Cubic Li3TlSe3 from first principles

Li3TlSe3 was modelled from Li3TlTe3 (Pm-3m; itself a randomly generated crystal) by replacing Te by Se.

Method
PBEsol: plane-wave DFT (VASP), gave the structure
PET-MAD-S 1.6: machine-learned potential, relaxed for itself

Computing times, on virtual CPUs of a shared server
Method | k-points | One run
PBEsol (VASP) | 6×6×6 | not given
r2SCAN (GPAW) | 6×6×6 | 2.8 min on 4 CPUs
PET-MAD-S 1.6 | n/a | under 1 s on 1 CPU
One run is the wall time to compute the 7-atom cell from scratch, at fixed geometry with those k-points, plus any analysis of its bands, orbitals and charges, which differs between methods.

A machine-learned potential finds that this structure, once disturbed, distorts and gains at least 96 meV per atom. The density of states is a broadened average over interpolated bands, and can be 20% or more from the value at the Fermi level itself. The orbitals' densities at the program's own Fermi level add up to more than the PBEsol density of states. Two such values in three are over 10% too low, and some by half. PBEsol: This metal's shear constants change too much with the k-mesh or smearing to give.

Structure
The crystal is cubic (Pm-3m). Its primitive cell in JSON:
{"lattice_angstrom": [[5.5101, 0.0, 0.0], [0.0, 5.5101, 0.0], [0.0, 0.0, 5.5101]], "species": ["Li", "Li", "Li", "Se", "Se", "Se", "Tl"], "fractional": [[0.0, 0.5, 0.0], [0.5, 0.0, 0.0], [0.0, 0.0, 0.5], [0.5, 0.5, 0.0], [0.0, 0.5, 0.5], [0.5, 0.0, 0.5], [0.5, 0.5, 0.5]]}

Stability
At 0 K, local-orbital revPBE in the program SIESTA finds no imaginary vibration at the zone centre, though PET-MAD-S 1.6 finds it unstable, with imaginary vibration in a supercell of 56 atoms (down to 37i cm⁻¹).

Properties
Property | Method and value
Formation energy (eV/atom) | PBEsol gives −0.696, PET-MAD-S 1.6 gives −0.834
Volume per atom (Å³) | PBEsol gives 23.90, PET-MAD-S 1.6 gives 24.50
Bulk modulus (GPa) | PBEsol gives 40, PET-MAD-S 1.6 gives 38
Density of states within 0.4 eV of E_F (states/eV per atom) | PBEsol gives 0.25

It has no band gap in PBEsol, and the states at the Fermi level are mainly Se p. Local-orbital revPBE in the program SIESTA disagrees on the volume per atom, giving 26.24 Å³.